Relaxed structures: P-6m2 MoP(10-10) on Pnma Nb2C(100)

3 cells of MoP(10-10) on 2 of Nb2C(100), with [0001] along [010]; the film is strained by +2.5% and −2.9% in the plane and +0.7% along its normal. The learned potential PET-MAD placed the film on the substrate, for up to three pairs of terminations. DFT then relaxed up to 6 Å on each side of the interface, with the rest of the substrate held and the rest of the film rigid, and the same atoms of each slab alone.

The interface (12 C, 15 Mo, 24 Nb and 15 P atoms), relaxed in r2SCAN+rVV10:
66
Lattice="3.0879 0 0 0 9.9283 0 0 0 43.2" pbc="T T F"
Nb 0.775 3.639 7.122
Nb 0.775 8.603 7.122
C 2.316 4.913 7.705
C 2.316 9.877 7.705
Nb 0.772 1.185 8.578
Nb 0.772 6.149 8.578
Nb 2.316 3.706 9.666
Nb 2.316 8.671 9.666
C 0.771 0.061 10.463
C 0.771 5.025 10.463
Nb 2.316 1.32 11.322
Nb 2.316 6.284 11.322
Nb 0.772 3.802 12.345
Nb 0.772 8.766 12.345
C 2.316 2.533 13.211
C 2.316 7.497 13.211
Nb 0.772 1.258 14.068
Nb 0.772 6.223 14.068
Nb 2.316 3.706 15.076
Nb 2.316 8.67 15.076
C 0.772 2.431 15.933
C 0.772 7.395 15.933
Nb 2.316 1.162 16.799
Nb 2.316 6.126 16.799
Nb 0.963 3.651 17.848
Nb 0.594 8.62 17.847
C 2.549 4.921 18.71
C 2.098 9.898 18.708
Nb 0.528 1.306 19.488
Nb 1.028 6.276 19.465
Nb 2.641 3.877 20.632
Nb 1.988 8.827 20.618
C 0.385 0.144 21.4
C 1.169 5.12 21.387
Nb 1.858 1.381 22.23
Nb 2.83 6.418 22.159
P 1.572 3.174 23.952
P 1.571 9.68 24.081
P 1.452 6.445 24.18
Mo 0.029 1.468 25.065
Mo 3.06 4.756 25.095
Mo 3.057 8.077 25.141
P 1.555 1.469 26.925
P 1.533 4.754 26.965
P 1.534 8.092 27.001
Mo 3.086 3.098 27.877
Mo 3.079 6.418 27.894
Mo 3.086 9.764 27.887
P 1.54 3.118 29.763
P 1.54 6.427 29.763
P 1.54 9.736 29.763
Mo 3.084 1.463 30.694
Mo 3.084 4.772 30.694
Mo 3.084 8.082 30.694
P 1.538 1.464 32.576
P 1.538 4.773 32.576
P 1.538 8.083 32.576
Mo 3.084 3.117 33.506
Mo 3.084 6.426 33.506
Mo 3.084 9.736 33.506
P 1.54 3.114 35.423
P 1.54 6.423 35.423
P 1.54 9.733 35.423
Mo 3.084 1.46 36.121
Mo 3.084 4.769 36.121
Mo 3.084 8.079 36.121

The strained slab of P-6m2 MoP(10-10) alone (15 Mo and 15 P atoms), relaxed in r2SCAN+rVV10:
30
Lattice="3.0879 0 0 0 9.9283 0 0 0 25.6" pbc="T T F"
P 1.556 3.125 6.752
P 1.556 6.434 6.752
P 1.556 9.744 6.752
Mo 0.013 1.47 7.782
Mo 0.013 4.78 7.782
Mo 0.013 8.089 7.782
P 1.556 1.47 9.628
P 1.556 4.779 9.628
P 1.556 8.089 9.628
Mo 0.013 3.125 10.557
Mo 0.013 6.434 10.557
Mo 0.013 9.744 10.557
P 1.557 3.125 12.43
P 1.557 6.434 12.43
P 1.557 9.744 12.43
Mo 0.013 1.47 13.361
Mo 0.013 4.78 13.361
Mo 0.013 8.089 13.361
P 1.555 1.471 15.243
P 1.555 4.781 15.243
P 1.555 8.09 15.243
Mo 0.012 3.124 16.173
Mo 0.012 6.434 16.173
Mo 0.012 9.743 16.173
P 1.557 3.121 18.09
P 1.557 6.43 18.09
P 1.557 9.74 18.09
Mo 0.013 1.467 18.788
Mo 0.013 4.777 18.788
Mo 0.013 8.086 18.788

The interface (12 C, 15 Mo, 24 Nb and 15 P atoms), relaxed in r2SCAN+rVV10:
66
Lattice="3.0879 0 0 0 9.9283 0 0 0 43.2" pbc="T T F"
Nb 2.319 3.663 7.117
Nb 2.319 8.627 7.117
C 0.776 2.401 7.692
C 0.776 7.365 7.692
Nb 2.32 1.126 8.558
Nb 2.32 6.09 8.558
Nb 0.774 3.662 9.656
Nb 0.774 8.627 9.656
C 2.317 4.945 10.48
C 2.317 9.909 10.48
Nb 0.772 1.238 11.31
Nb 0.772 6.202 11.31
Nb 2.316 3.741 12.329
Nb 2.316 8.705 12.329
C 0.772 0.051 13.186
C 0.772 5.015 13.186
Nb 2.316 1.32 14.052
Nb 2.316 6.284 14.052
Nb 0.772 3.802 15.073
Nb 0.772 8.766 15.073
C 2.316 2.533 15.939
C 2.316 7.497 15.939
Nb 0.772 1.258 16.797
Nb 0.772 6.223 16.797
Nb 2.314 3.701 17.818
Nb 2.324 8.655 17.824
C 0.795 2.445 18.679
C 0.759 7.401 18.691
Nb 2.384 1.138 19.481
Nb 2.264 6.106 19.507
Nb 0.52 3.607 20.611
Nb 1.038 8.585 20.628
C 1.988 4.863 21.393
C 2.676 9.836 21.372
Nb 1.255 1.19 22.168
Nb 0.376 6.072 22.229
P 0.028 7.873 23.963
P 0.033 4.473 24.108
P 2.983 1.234 24.201
Mo 1.582 6.185 25.091
Mo 1.514 9.468 25.111
Mo 1.514 2.87 25.168
P 3.08 2.879 27.026
P 0.015 6.189 26.953
P 3.079 9.472 26.982
Mo 1.537 1.205 27.917
Mo 1.546 4.553 27.913
Mo 1.545 7.819 27.904
P 3.087 1.216 29.787
P 3.087 4.526 29.787
P 3.087 7.835 29.787
Mo 1.543 2.871 30.718
Mo 1.543 6.18 30.718
Mo 1.543 9.489 30.718
P 3.085 2.872 32.6
P 3.085 6.181 32.6
P 3.085 9.491 32.6
Mo 1.543 1.215 33.53
Mo 1.543 4.525 33.53
Mo 1.543 7.834 33.53
P 3.087 1.212 35.447
P 3.087 4.521 35.447
P 3.087 7.831 35.447
Mo 1.543 2.868 36.146
Mo 1.543 6.177 36.146
Mo 1.543 9.486 36.146
